Relaxed point defects in Fe5Ir4 (I4/mmm)

Each is one defect in a periodic cell, named by the atoms that it adds and removes. Nearby atoms may have rearranged, and its site needn't be the most stable one. Unless it was free, the lattice is the bulk crystal's, which may come from another functional.

Cu in place of one Fe atom (CuFe39Ir32, net moment 2.7 μB), relaxed in r2SCAN:
72
Lattice="0 8.1254 7.1035 8.2301 0 -7.1035 16.4602 16.2508 -14.207" pbc="T T T"
Fe 21.947 16.251 -17.743
Fe 20.567 14.896 -15.975
Fe 20.567 17.606 -15.975
Fe 23.318 20.315 -15.981
Fe 16.46 10.843 -14.207
Fe 16.46 13.572 -14.207
Fe 19.146 16.251 -14.207
Ir 19.236 18.981 -14.207
Ir 21.91 18.984 -14.207
Ir 15.123 9.459 -12.441
Fe 15.088 12.19 -12.433
Ir 15.121 14.913 -12.41
Ir 17.8 14.913 -12.41
Ir 17.8 17.589 -12.41
Fe 20.575 20.314 -12.428
Fe 13.717 8.125 -10.671
Ir 13.684 10.85 -10.652
Ir 13.684 13.526 -10.658
Ir 19.237 18.976 -10.658
Ir 19.237 21.651 -10.652
Fe 16.46 13.54 -10.643
Fe 16.46 16.251 -10.64
Fe 16.46 18.961 -10.643
Fe 12.353 6.77 -8.872
Fe 12.353 9.481 -8.872
Fe 12.345 12.188 -8.882
Fe 15.088 12.186 -8.877
Ir 15.123 14.918 -8.87
Ir 15.123 17.584 -8.87
Ir 17.797 17.584 -8.87
Fe 17.833 20.315 -8.877
Ir 17.8 23.038 -8.9
Fe 8.23 2.679 -7.103
Fe 8.23 5.408 -7.103
Fe 8.23 8.125 -7.103
Fe 10.991 8.125 -7.103
Ir 11.01 10.858 -7.103
Ir 13.685 10.856 -7.103
Ir 11.005 13.52 -7.103
Ir 13.68 13.518 -7.103
Fe 13.699 16.251 -7.103
Ir 6.891 1.338 -5.307
Fe 6.857 4.061 -5.33
Ir 6.893 6.792 -5.337
Ir 9.567 6.792 -5.337
Ir 9.567 9.459 -5.337
Fe 9.603 12.19 -5.33
Fe 12.345 12.188 -5.325
Fe 12.337 14.896 -5.335
Fe 12.337 17.606 -5.335
Ir 5.454 2.725 -3.555
Fe 8.23 5.415 -3.564
Fe 8.23 8.125 -3.567
Fe 8.23 10.836 -3.564
Ir 11.007 13.526 -3.555
Ir 5.454 5.4 -3.549
Ir 11.007 10.85 -3.549
Fe 10.973 16.251 -3.536
Fe 4.115 4.063 -1.779
Ir 6.891 6.788 -1.797
Ir 6.891 9.463 -1.797
Ir 9.57 9.463 -1.797
Fe 9.603 12.186 -1.774
Ir 9.567 14.918 -1.766
Cu 0 0 0
Ir 2.78 5.392 0
Ir 5.455 5.395 0
Fe 5.544 8.125 0
Fe 1.373 4.061 1.774
Fe 4.123 6.77 1.768
Fe 4.123 9.481 1.768
Fe 2.743 8.125 3.536

Cu in place of one Ir atom (CuFe40Ir31, net moment 0.1 μB), relaxed in r2SCAN:
72
Lattice="0 8.1254 7.1035 8.2301 0 -7.1035 16.4602 16.2508 -14.207" pbc="T T T"
Fe 21.958 16.245 -17.765
Fe 20.583 14.892 -15.989
Fe 20.567 17.598 -15.966
Fe 23.311 20.316 -15.983
Fe 19.212 16.265 -14.207
Ir 21.905 18.98 -14.207
Fe 20.567 20.306 -12.462
Ir 15.123 9.45 -12.42
Fe 15.081 12.191 -12.431
Ir 15.126 14.924 -12.441
Ir 17.811 14.923 -12.446
Ir 17.82 17.616 -12.441
Ir 13.675 10.848 -10.672
Ir 13.684 13.515 -10.667
Fe 16.457 13.551 -10.673
Fe 16.476 16.265 -10.677
Ir 19.24 18.989 -10.684
Ir 19.236 21.647 -10.661
Fe 13.728 8.12 -10.649
Fe 16.454 18.96 -10.65
Fe 12.348 6.765 -8.882
Fe 12.341 9.48 -8.884
Fe 12.345 12.189 -8.893
Fe 15.082 12.185 -8.885
Ir 15.125 14.913 -8.889
Ir 15.123 17.576 -8.89
Ir 17.803 17.584 -8.873
Fe 17.832 20.309 -8.876
Ir 17.811 23.048 -8.864
Fe 8.236 0.015 -7.103
Fe 8.248 2.709 -7.103
Fe 8.233 5.409 -7.103
Fe 8.23 8.12 -7.103
Fe 10.968 8.102 -7.103
Ir 11.014 10.855 -7.103
Ir 13.666 10.859 -7.103
Ir 11.02 13.514 -7.103
Ir 13.689 13.52 -7.103
Fe 13.718 16.25 -7.103
Fe 16.438 18.952 -7.103
Fe 16.458 21.67 -7.103
Ir 6.888 1.345 -5.338
Fe 6.851 4.06 -5.322
Ir 6.895 6.788 -5.318
Ir 9.563 6.789 -5.315
Ir 9.573 9.458 -5.334
Fe 9.602 12.183 -5.331
Fe 12.345 12.189 -5.314
Fe 12.353 14.892 -5.322
Fe 12.337 17.598 -5.345
Fe 8.224 10.835 -3.557
Fe 10.98 16.251 -3.553
Ir 5.445 2.723 -3.535
Ir 5.454 5.39 -3.54
Fe 8.227 5.425 -3.534
Fe 8.245 8.139 -3.53
Ir 11.01 10.863 -3.523
Ir 11.005 13.521 -3.546
Ir 6.896 6.799 -1.766
Ir 6.888 9.47 -1.766
Ir 9.59 9.491 -1.766
Fe 9.594 12.185 -1.78
Ir 9.563 14.914 -1.789
Fe 4.107 4.056 -1.744
Cu 2.745 2.724 0
Ir 2.771 5.381 0
Ir 5.44 5.394 0
Fe 5.486 8.127 0
Fe 1.364 4.059 1.78
Fe 4.117 6.765 1.779
Fe 4.111 9.48 1.781
Fe 2.75 8.125 3.553

Ge in place of one Fe atom (Fe39GeIr32, net moment 3.3 μB), relaxed in r2SCAN:
72
Lattice="0 8.1254 7.1035 8.2301 0 -7.1035 16.4602 16.2508 -14.207" pbc="T T T"
Fe 21.947 16.251 -17.75
Fe 20.573 14.893 -15.977
Fe 20.573 17.608 -15.977
Fe 23.316 20.307 -15.984
Fe 16.46 10.824 -14.207
Fe 16.46 13.501 -14.207
Fe 19.221 16.251 -14.207
Ir 19.245 18.996 -14.207
Ir 21.914 18.978 -14.207
Ir 15.125 9.458 -12.43
Fe 15.086 12.182 -12.43
Ir 15.103 14.909 -12.422
Ir 17.817 14.909 -12.422
Ir 17.817 17.593 -12.422
Fe 20.575 20.314 -12.425
Fe 13.717 8.125 -10.664
Ir 13.683 10.851 -10.656
Ir 13.683 13.525 -10.655
Fe 16.46 13.542 -10.66
Fe 16.46 16.251 -10.656
Fe 16.46 18.959 -10.66
Ir 19.238 18.976 -10.655
Ir 19.238 21.651 -10.656
Fe 12.348 6.768 -8.874
Fe 12.348 9.483 -8.874
Fe 12.345 12.188 -8.886
Fe 15.086 12.194 -8.881
Ir 15.125 14.918 -8.88
Ir 15.125 17.583 -8.88
Ir 17.795 17.583 -8.88
Fe 17.834 20.307 -8.881
Ir 17.817 23.034 -8.889
Fe 8.23 2.75 -7.103
Fe 8.23 5.427 -7.103
Fe 8.23 8.125 -7.103
Fe 10.975 8.125 -7.103
Ir 11.006 10.853 -7.103
Ir 13.675 10.871 -7.103
Ir 11.015 13.506 -7.103
Ir 13.684 13.524 -7.103
Fe 13.716 16.251 -7.103
Ir 6.873 1.342 -5.318
Fe 6.856 4.069 -5.326
Ir 6.895 6.793 -5.327
Ir 9.565 6.793 -5.327
Ir 9.565 9.458 -5.327
Fe 9.604 12.182 -5.326
Fe 12.345 12.188 -5.321
Fe 12.343 14.893 -5.333
Fe 12.343 17.608 -5.333
Ir 5.452 2.726 -3.551
Ir 5.452 5.4 -3.552
Fe 8.23 8.125 -3.551
Ir 11.008 10.851 -3.552
Ir 11.008 13.525 -3.551
Fe 8.23 5.417 -3.547
Fe 8.23 10.834 -3.547
Fe 10.973 16.251 -3.543
Fe 4.115 4.063 -1.782
Ir 6.873 6.784 -1.785
Ir 6.873 9.467 -1.785
Ir 9.587 9.467 -1.785
Fe 9.604 12.194 -1.777
Ir 9.565 14.918 -1.777
Ge 0 0 0
Ir 2.776 5.398 0
Ir 5.445 5.38 0
Fe 5.469 8.125 0
Fe 1.374 4.069 1.777
Fe 4.118 6.768 1.77
Fe 4.118 9.483 1.77
Fe 2.743 8.125 3.543

Ge in place of one Ir atom (Fe40GeIr31, net moment 0.5 μB), relaxed in r2SCAN:
72
Lattice="0 8.1254 7.1035 8.2301 0 -7.1035 16.4602 16.2508 -14.207" pbc="T T T"
Fe 21.963 16.238 -17.781
Fe 20.595 14.886 -15.997
Fe 20.59 17.561 -16.035
Fe 23.312 20.306 -15.971
Fe 19.249 16.212 -14.207
Ir 21.839 18.965 -14.207
Ir 15.125 14.923 -12.451
Ir 17.807 14.932 -12.453
Ir 17.858 17.635 -12.489
Ir 15.119 9.46 -12.422
Fe 15.082 12.18 -12.443
Fe 20.574 20.32 -12.41
Ir 13.684 10.855 -10.666
Ir 13.69 13.515 -10.677
Fe 16.452 13.558 -10.686
Fe 16.477 16.272 -10.683
Fe 16.458 18.955 -10.653
Ir 19.232 21.654 -10.652
Fe 13.733 8.113 -10.633
Ir 19.235 18.995 -10.645
Fe 12.339 6.758 -8.872
Fe 12.348 9.477 -8.881
Fe 12.347 12.192 -8.889
Fe 15.08 12.197 -8.891
Ir 15.127 14.923 -8.892
Ir 15.119 17.586 -8.888
Ir 17.799 17.58 -8.872
Fe 17.827 20.313 -8.867
Ir 17.807 23.057 -8.858
Fe 8.24 0.02 -7.103
Fe 8.231 8.121 -7.103
Fe 10.969 8.103 -7.103
Ir 11.013 10.851 -7.103
Ir 13.665 10.864 -7.103
Ir 11.024 13.512 -7.103
Ir 13.694 13.522 -7.103
Fe 13.729 16.244 -7.103
Fe 16.433 18.945 -7.103
Fe 16.455 21.666 -7.103
Ir 6.898 1.342 -5.341
Fe 6.85 4.072 -5.316
Ir 6.897 6.797 -5.315
Ir 9.565 6.787 -5.316
Ir 9.569 9.455 -5.335
Fe 9.597 12.188 -5.34
Fe 12.347 12.192 -5.318
Fe 12.364 14.886 -5.313
Fe 12.36 17.561 -5.275
Fe 8.228 10.83 -3.554
Ir 11.005 10.87 -3.562
Ir 11.002 13.529 -3.555
Ir 5.454 2.73 -3.541
Ir 5.46 5.389 -3.53
Fe 8.222 5.432 -3.521
Fe 8.247 8.147 -3.524
Fe 10.974 16.252 -3.55
Fe 4.113 4.069 -1.797
Ir 6.895 6.798 -1.756
Ir 6.898 9.467 -1.763
Fe 9.56 12.204 -1.83
Ir 9.565 14.913 -1.787
Ir 9.627 9.509 -1.718
Ge 2.753 2.72 0
Ir 2.751 5.337 0
Ir 5.434 5.377 0
Fe 5.485 8.123 0
Fe 8.192 10.861 0
Fe 8.226 13.548 0
Fe 1.33 4.078 1.83
Fe 4.108 6.758 1.769
Fe 4.118 9.477 1.777
Fe 2.744 8.126 3.55

Sn in place of one Fe atom (Fe39Ir32Sn, net moment 2.9 μB), relaxed in r2SCAN:
72
Lattice="0 8.1254 7.1035 8.2301 0 -7.1035 16.4602 16.2508 -14.207" pbc="T T T"
Fe 21.933 16.236 -17.733
Fe 20.578 14.896 -15.961
Fe 20.572 17.604 -15.986
Fe 23.322 20.304 -15.989
Fe 16.46 8.138 -14.207
Fe 16.46 10.829 -14.207
Fe 16.46 13.537 -14.207
Fe 16.46 16.196 -14.207
Fe 19.203 16.249 -14.207
Ir 19.28 18.978 -14.207
Ir 21.918 18.984 -14.207
Ir 15.122 9.46 -12.424
Fe 15.092 12.179 -12.425
Ir 15.119 14.907 -12.424
Ir 17.801 14.907 -12.424
Ir 17.868 17.544 -12.379
Fe 20.582 20.322 -12.436
Fe 13.703 8.111 -10.681
Ir 13.667 10.86 -10.672
Ir 13.665 13.533 -10.665
Fe 16.46 13.55 -10.667
Fe 16.46 16.253 -10.661
Fe 16.46 18.953 -10.668
Ir 19.254 18.985 -10.639
Ir 19.255 21.659 -10.646
Fe 15.049 12.23 -8.952
Fe 12.343 6.771 -8.858
Fe 12.348 9.478 -8.882
Fe 12.339 12.196 -8.874
Ir 15.128 14.919 -8.879
Ir 15.122 17.586 -8.886
Ir 17.798 17.586 -8.886
Fe 17.828 20.304 -8.885
Ir 17.801 23.032 -8.886
Sn 8.23 2.728 -7.103
Fe 8.23 5.452 -7.103
Fe 10.968 8.135 -7.103
Ir 11.003 10.858 -7.103
Ir 13.641 10.853 -7.103
Ir 11.002 13.517 -7.103
Ir 13.7 13.525 -7.103
Fe 13.722 16.26 -7.103
Ir 6.822 1.293 -5.276
Fe 6.819 4.105 -5.255
Ir 6.897 6.794 -5.328
Ir 9.563 6.794 -5.328
Ir 9.568 9.46 -5.321
Fe 9.598 12.179 -5.322
Fe 12.339 12.196 -5.333
Fe 12.348 14.896 -5.349
Fe 12.342 17.604 -5.325
Ir 11.024 10.86 -3.568
Ir 11.025 13.533 -3.561
Ir 5.437 2.735 -3.535
Ir 5.435 5.408 -3.542
Fe 8.23 5.425 -3.54
Fe 8.23 8.127 -3.546
Fe 8.23 10.828 -3.539
Fe 10.988 16.236 -3.526
Fe 4.122 4.071 -1.771
Ir 6.889 6.781 -1.783
Ir 6.822 9.418 -1.828
Ir 9.638 9.418 -1.828
Fe 9.641 12.23 -1.848
Ir 9.563 14.919 -1.775
Ir 2.76 5.399 0
Ir 5.458 5.392 0
Fe 5.487 8.124 0
Fe 1.411 4.105 1.848
Fe 4.113 6.771 1.754
Fe 4.118 9.478 1.779
Fe 2.758 8.111 3.526

Sn in place of one Ir atom (Fe40Ir31Sn, net moment 0.6 μB), relaxed in r2SCAN:
72
Lattice="0 8.1254 7.1035 8.2301 0 -7.1035 16.4602 16.2508 -14.207" pbc="T T T"
Fe 21.959 16.238 -17.768
Fe 20.618 17.535 -16.054
Fe 20.593 14.878 -15.987
Fe 23.33 20.317 -15.981
Fe 16.462 13.542 -14.207
Fe 19.231 16.19 -14.207
Ir 21.93 18.994 -14.207
Ir 15.124 9.458 -12.425
Fe 15.1 12.192 -12.433
Ir 15.127 14.924 -12.442
Ir 17.8 14.913 -12.444
Ir 17.789 17.58 -12.4
Fe 20.606 20.355 -12.399
Ir 13.686 10.862 -10.664
Ir 13.695 13.52 -10.661
Fe 16.453 13.555 -10.673
Fe 16.458 16.25 -10.66
Ir 19.238 18.997 -10.681
Ir 19.242 21.658 -10.652
Fe 13.729 8.113 -10.646
Fe 16.446 18.956 -10.649
Fe 12.351 6.776 -8.887
Fe 12.336 9.481 -8.892
Fe 12.34 12.183 -8.891
Fe 15.075 12.195 -8.883
Ir 15.13 14.92 -8.872
Ir 15.124 17.583 -8.885
Ir 17.804 17.587 -8.886
Fe 17.832 20.304 -8.881
Ir 17.8 23.038 -8.867
Fe 8.238 5.419 -7.103
Fe 8.24 8.132 -7.103
Fe 10.967 8.123 -7.103
Ir 11.005 10.845 -7.103
Ir 13.659 10.854 -7.103
Ir 11.015 13.505 -7.103
Ir 13.687 13.511 -7.103
Fe 13.724 16.246 -7.103
Fe 16.453 18.948 -7.103
Ir 6.881 1.337 -5.334
Fe 6.845 4.07 -5.324
Ir 6.9 6.795 -5.335
Ir 9.566 6.796 -5.316
Ir 9.574 9.461 -5.321
Fe 9.602 12.179 -5.326
Fe 12.34 12.183 -5.316
Fe 12.363 14.878 -5.323
Fe 12.388 17.535 -5.256
Fe 8.215 10.831 -3.558
Ir 11.012 13.532 -3.555
Fe 10.976 16.243 -3.552
Ir 5.456 2.736 -3.543
Ir 5.465 5.395 -3.546
Fe 8.223 5.43 -3.534
Fe 8.228 8.124 -3.547
Ir 11.008 10.872 -3.526
Fe 9.534 12.23 -1.856
Fe 4.146 4.104 -1.808
Ir 6.897 6.799 -1.765
Ir 6.881 9.462 -1.769
Ir 9.559 9.455 -1.807
Ir 9.566 14.921 -1.788
Fe 0.007 0.014 0
Sn 2.738 2.706 0
Ir 2.788 5.435 0
Ir 5.442 5.392 0
Fe 5.485 8.129 0
Fe 8.173 10.848 0
Fe 4.121 6.776 1.784
Fe 4.106 9.481 1.789
Fe 1.304 4.105 1.856
Fe 2.746 8.117 3.552

Li in place of one Fe atom (Fe39Ir32Li, net moment 2.5 μB), relaxed in r2SCAN:
72
Lattice="0 8.1254 7.1035 8.2301 0 -7.1035 16.4602 16.2508 -14.207" pbc="T T T"
Fe 21.95 16.251 -17.748
Fe 20.568 14.895 -15.977
Fe 20.568 17.606 -15.977
Fe 23.319 20.314 -15.978
Fe 16.46 10.84 -14.207
Fe 16.46 13.571 -14.207
Fe 19.149 16.251 -14.207
Ir 19.232 18.976 -14.207
Ir 21.907 18.984 -14.207
Ir 15.124 9.458 -12.44
Fe 15.088 12.189 -12.436
Ir 15.128 14.917 -12.419
Ir 17.793 14.917 -12.419
Ir 17.793 17.585 -12.419
Fe 20.575 20.314 -12.422
Fe 13.72 8.125 -10.666
Ir 13.689 10.848 -10.653
Ir 13.689 13.528 -10.657
Ir 19.231 18.974 -10.657
Ir 19.231 21.653 -10.653
Fe 16.46 13.541 -10.646
Fe 16.46 16.251 -10.646
Fe 16.46 18.961 -10.646
Fe 12.352 6.77 -8.873
Fe 12.352 9.481 -8.873
Fe 12.345 12.188 -8.888
Fe 15.088 12.187 -8.874
Ir 15.124 14.918 -8.871
Ir 15.124 17.583 -8.871
Ir 17.796 17.583 -8.871
Fe 17.832 20.314 -8.874
Ir 17.793 23.042 -8.891
Fe 8.23 2.68 -7.103
Fe 8.23 5.411 -7.103
Fe 8.23 8.125 -7.103
Fe 10.989 8.125 -7.103
Ir 11.013 10.859 -7.103
Ir 13.688 10.85 -7.103
Ir 11.002 13.526 -7.103
Ir 13.677 13.518 -7.103
Fe 13.702 16.251 -7.103
Ir 6.897 1.334 -5.315
Fe 6.858 4.062 -5.333
Ir 6.894 6.793 -5.336
Ir 9.566 6.793 -5.336
Ir 9.566 9.458 -5.336
Fe 9.602 12.189 -5.333
Fe 12.345 12.188 -5.319
Fe 12.338 14.895 -5.334
Fe 12.338 17.606 -5.334
Ir 5.459 2.723 -3.554
Fe 8.23 5.416 -3.561
Fe 8.23 8.125 -3.561
Fe 8.23 10.835 -3.561
Ir 11.001 13.528 -3.554
Ir 5.459 5.402 -3.55
Ir 11.001 10.848 -3.55
Fe 10.97 16.251 -3.541
Fe 4.115 4.063 -1.785
Ir 6.897 6.792 -1.788
Ir 6.897 9.459 -1.788
Ir 9.563 9.459 -1.788
Fe 9.602 12.187 -1.771
Ir 9.566 14.918 -1.767
Li 0 0 0
Ir 2.783 5.392 0
Ir 5.458 5.401 0
Fe 5.541 8.125 0
Fe 1.372 4.062 1.771
Fe 4.122 6.77 1.77
Fe 4.122 9.481 1.77
Fe 2.74 8.125 3.541

Li in place of one Ir atom (Fe40Ir31Li, net moment 0.2 μB), relaxed in r2SCAN:
72
Lattice="0 8.1254 7.1035 8.2301 0 -7.1035 16.4602 16.2508 -14.207" pbc="T T T"
Fe 21.96 16.243 -17.764
Fe 20.585 14.886 -15.989
Fe 20.572 17.585 -15.962
Fe 23.315 20.318 -15.984
Fe 16.461 13.542 -14.207
Fe 19.211 16.247 -14.207
Ir 21.901 18.985 -14.207
Fe 20.576 20.322 -12.464
Ir 15.123 9.453 -12.422
Fe 15.085 12.192 -12.43
Ir 15.129 14.925 -12.445
Ir 17.81 14.92 -12.449
Ir 17.816 17.623 -12.449
Fe 13.73 8.117 -10.65
Ir 13.674 10.848 -10.675
Ir 13.689 13.514 -10.668
Fe 16.456 13.553 -10.675
Fe 16.475 16.263 -10.676
Fe 16.453 18.96 -10.651
Ir 19.242 18.989 -10.72
Ir 19.235 21.647 -10.662
Fe 12.351 6.769 -8.89
Fe 12.336 9.483 -8.892
Fe 12.343 12.185 -8.898
Fe 15.077 12.186 -8.888
Ir 15.128 14.915 -8.883
Ir 15.123 17.579 -8.888
Ir 17.808 17.586 -8.877
Fe 17.837 20.304 -8.884
Ir 17.81 23.046 -8.862
Fe 8.237 0.019 -7.103
Fe 8.24 5.404 -7.103
Fe 8.232 8.123 -7.103
Fe 10.968 8.103 -7.103
Ir 11.013 10.853 -7.103
Ir 13.657 10.857 -7.103
Ir 11.018 13.507 -7.103
Ir 13.691 13.516 -7.103
Fe 13.713 16.252 -7.103
Fe 16.444 18.952 -7.103
Ir 6.885 1.346 -5.336
Fe 6.847 4.06 -5.319
Ir 6.897 6.789 -5.323
Ir 9.567 6.79 -5.315
Ir 9.578 9.461 -5.33
Fe 9.607 12.179 -5.323
Fe 12.343 12.185 -5.308
Fe 12.355 14.886 -5.322
Fe 12.342 17.585 -5.349
Fe 8.223 10.835 -3.556
Fe 10.979 16.25 -3.563
Ir 5.444 2.723 -3.532
Ir 5.459 5.388 -3.539
Fe 8.226 5.428 -3.532
Fe 8.245 8.138 -3.531
Ir 11.012 10.864 -3.487
Ir 11.005 13.522 -3.545
Ir 6.899 6.8 -1.762
Ir 6.885 9.471 -1.767
Ir 9.586 9.497 -1.758
Fe 9.583 12.191 -1.78
Ir 9.567 14.916 -1.788
Fe 4.115 4.071 -1.743
Li 2.733 2.708 0
Ir 2.783 5.389 0
Ir 5.435 5.393 0
Fe 5.484 8.128 0
Fe 8.226 10.834 0
Fe 1.353 4.066 1.78
Fe 4.121 6.769 1.787
Fe 4.106 9.483 1.789
Fe 2.749 8.124 3.563

Cd in place of one Fe atom (CdFe39Ir32, net moment 2.8 μB), relaxed in r2SCAN:
72
Lattice="0 8.1254 7.1035 8.2301 0 -7.1035 16.4602 16.2508 -14.207" pbc="T T T"
Fe 21.954 16.251 -17.778
Fe 20.612 14.865 -16.049
Fe 20.612 17.637 -16.049
Fe 23.318 20.307 -15.961
Fe 16.461 10.829 -14.207
Fe 16.468 13.547 -14.207
Fe 16.484 16.251 -14.207
Cd 19.278 16.251 -14.207
Ir 21.899 18.956 -14.207
Fe 15.088 12.182 -12.453
Ir 15.125 9.459 -12.427
Ir 15.118 14.914 -12.44
Ir 17.756 14.872 -12.362
Ir 17.756 17.63 -12.362
Fe 20.578 20.309 -12.438
Ir 13.694 13.512 -10.667
Fe 16.448 16.251 -10.651
Ir 19.248 21.637 -10.667
Fe 13.724 8.125 -10.636
Ir 13.694 10.865 -10.643
Fe 16.444 13.532 -10.641
Fe 16.444 18.969 -10.641
Ir 19.248 18.99 -10.643
Fe 12.337 6.77 -8.878
Fe 12.337 9.481 -8.878
Fe 12.348 12.192 -8.872
Fe 15.088 12.194 -8.858
Ir 15.125 14.917 -8.883
Ir 15.125 17.585 -8.883
Ir 17.795 17.582 -8.883
Fe 17.83 20.309 -8.886
Ir 17.756 22.997 -8.948
Fe 8.238 2.704 -7.103
Fe 8.231 5.422 -7.103
Fe 8.24 8.125 -7.103
Fe 10.967 8.125 -7.103
Ir 11.009 10.842 -7.103
Ir 13.68 10.861 -7.103
Ir 10.972 13.482 -7.103
Ir 13.669 13.545 -7.103
Fe 13.769 16.251 -7.103
Ir 6.887 1.337 -5.337
Fe 6.858 4.069 -5.349
Ir 6.895 6.792 -5.324
Ir 9.565 6.794 -5.324
Ir 9.565 9.457 -5.324
Fe 9.6 12.183 -5.321
Fe 12.348 12.192 -5.335
Fe 12.381 14.865 -5.261
Fe 12.381 17.637 -5.261
Ir 5.464 2.739 -3.564
Fe 8.214 5.407 -3.566
Fe 8.218 8.125 -3.556
Fe 8.214 10.844 -3.566
Ir 11.018 10.864 -3.564
Fe 10.967 16.251 -3.554
Ir 5.464 5.386 -3.54
Ir 11.018 13.512 -3.54
Fe 4.118 4.058 -1.769
Ir 6.887 6.788 -1.767
Ir 6.887 9.462 -1.767
Ir 9.526 9.504 -1.845
Fe 9.6 12.193 -1.783
Ir 9.565 14.92 -1.78
Ir 2.742 2.769 0
Ir 2.779 5.409 0
Ir 5.45 5.389 0
Fe 5.494 8.125 0
Fe 1.37 4.068 1.783
Fe 4.107 6.77 1.775
Fe 4.107 9.481 1.775
Fe 2.737 8.125 3.554

Cd in place of one Ir atom (CdFe40Ir31, net moment 0.4 μB), relaxed in r2SCAN:
72
Lattice="0 8.1254 7.1035 8.2301 0 -7.1035 16.4602 16.2508 -14.207" pbc="T T T"
Fe 21.962 16.239 -17.764
Fe 20.589 14.879 -15.983
Fe 20.611 17.549 -16.018
Fe 23.329 20.323 -15.987
Fe 16.461 10.824 -14.207
Fe 16.464 13.543 -14.207
Fe 19.214 16.212 -14.207
Ir 15.127 9.451 -12.425
Fe 15.098 12.198 -12.427
Ir 15.127 14.927 -12.442
Ir 17.803 14.911 -12.444
Ir 17.77 17.576 -12.376
Fe 20.606 20.354 -12.424
Fe 13.732 8.114 -10.65
Ir 13.681 10.856 -10.668
Ir 13.693 13.52 -10.656
Fe 16.449 13.556 -10.675
Fe 16.459 16.246 -10.658
Ir 19.238 18.992 -10.712
Ir 19.241 21.652 -10.655
Fe 16.44 18.961 -10.644
Fe 12.355 6.779 -8.894
Fe 12.331 9.484 -8.896
Fe 12.338 12.18 -8.897
Fe 15.074 12.189 -8.881
Ir 15.129 14.915 -8.87
Ir 15.127 17.576 -8.886
Ir 17.809 17.587 -8.887
Fe 17.835 20.3 -8.887
Ir 17.803 23.036 -8.867
Fe 8.236 0.016 -7.103
Fe 8.243 5.409 -7.103
Fe 8.239 8.13 -7.103
Fe 10.965 8.12 -7.103
Ir 11.005 10.847 -7.103
Ir 13.655 10.852 -7.103
Ir 11.014 13.505 -7.103
Ir 13.684 13.508 -7.103
Fe 13.717 16.249 -7.103
Ir 13.742 19.001 -7.103
Ir 6.877 1.341 -5.335
Fe 6.844 4.064 -5.326
Ir 6.899 6.789 -5.337
Ir 9.562 6.795 -5.313
Ir 9.578 9.462 -5.32
Fe 9.605 12.175 -5.32
Fe 12.338 12.18 -5.31
Fe 12.359 14.879 -5.327
Fe 12.381 17.549 -5.292
Ir 5.463 5.394 -3.551
Fe 8.209 10.835 -3.563
Ir 11.011 13.527 -3.552
Fe 10.981 16.241 -3.556
Ir 5.45 2.731 -3.539
Fe 8.219 5.431 -3.532
Fe 8.229 8.12 -3.549
Ir 11.008 10.867 -3.495
Fe 4.146 4.103 -1.783
Ir 6.897 6.801 -1.765
Ir 6.877 9.466 -1.768
Ir 9.54 9.451 -1.831
Fe 9.549 12.222 -1.83
Ir 9.562 14.92 -1.791
Cd 2.74 2.707 0
Ir 5.441 5.401 0
Ir 2.795 5.458 0
Fe 5.483 8.131 0
Fe 8.199 10.837 0
Fe 1.319 4.097 1.83
Fe 4.125 6.779 1.791
Fe 4.101 9.484 1.793
Fe 2.751 8.115 3.556

Sb in place of one Fe atom (Fe39Ir32Sb, net moment 3 μB), relaxed in r2SCAN:
72
Lattice="0 8.1254 7.1035 8.2301 0 -7.1035 16.4602 16.2508 -14.207" pbc="T T T"
Fe 21.934 16.238 -17.734
Fe 20.577 14.896 -15.964
Fe 20.57 17.603 -15.989
Fe 23.322 20.306 -15.986
Fe 16.46 8.132 -14.207
Fe 16.46 10.828 -14.207
Fe 16.46 13.539 -14.207
Fe 16.46 16.187 -14.207
Fe 19.206 16.248 -14.207
Ir 19.291 18.98 -14.207
Ir 21.92 18.983 -14.207
Ir 15.122 9.458 -12.425
Fe 15.092 12.181 -12.428
Ir 15.119 14.909 -12.422
Ir 17.802 14.909 -12.422
Ir 17.865 17.551 -12.385
Fe 20.582 20.322 -12.435
Fe 13.704 8.113 -10.68
Ir 13.669 10.861 -10.674
Ir 13.666 13.532 -10.664
Fe 16.46 13.55 -10.667
Fe 16.46 16.254 -10.661
Fe 16.46 18.955 -10.655
Ir 19.252 18.986 -10.636
Ir 19.254 21.657 -10.646
Fe 15.049 12.229 -8.952
Fe 12.344 6.77 -8.861
Fe 12.351 9.477 -8.885
Fe 12.338 12.197 -8.876
Ir 15.128 14.917 -8.879
Ir 15.122 17.583 -8.886
Ir 17.799 17.583 -8.886
Fe 17.829 20.306 -8.882
Ir 17.802 23.034 -8.888
Sb 8.23 2.72 -7.103
Fe 8.23 5.44 -7.103
Fe 10.968 8.134 -7.103
Ir 11 10.858 -7.103
Ir 13.629 10.855 -7.103
Ir 11.001 13.517 -7.103
Ir 13.694 13.528 -7.103
Fe 13.722 16.26 -7.103
Ir 6.826 1.3 -5.281
Fe 6.819 4.104 -5.255
Ir 6.898 6.792 -5.328
Ir 9.562 6.792 -5.328
Ir 9.569 9.458 -5.321
Fe 9.599 12.181 -5.325
Fe 12.338 12.197 -5.331
Fe 12.346 14.896 -5.346
Fe 12.34 17.603 -5.322
Fe 8.23 10.83 -3.552
Ir 11.022 10.861 -3.571
Ir 11.024 13.532 -3.561
Ir 5.439 2.735 -3.533
Ir 5.436 5.406 -3.543
Fe 8.23 5.424 -3.54
Fe 8.23 8.129 -3.546
Fe 10.987 16.238 -3.527
Fe 4.122 4.071 -1.772
Ir 6.889 6.783 -1.785
Ir 6.826 9.425 -1.822
Ir 9.634 9.425 -1.822
Fe 9.641 12.229 -1.848
Ir 9.562 14.917 -1.775
Ir 2.766 5.403 0
Ir 5.459 5.392 0
Fe 5.485 8.123 0
Fe 1.411 4.104 1.848
Fe 4.114 6.77 1.757
Fe 4.12 9.477 1.782
Fe 2.756 8.113 3.527
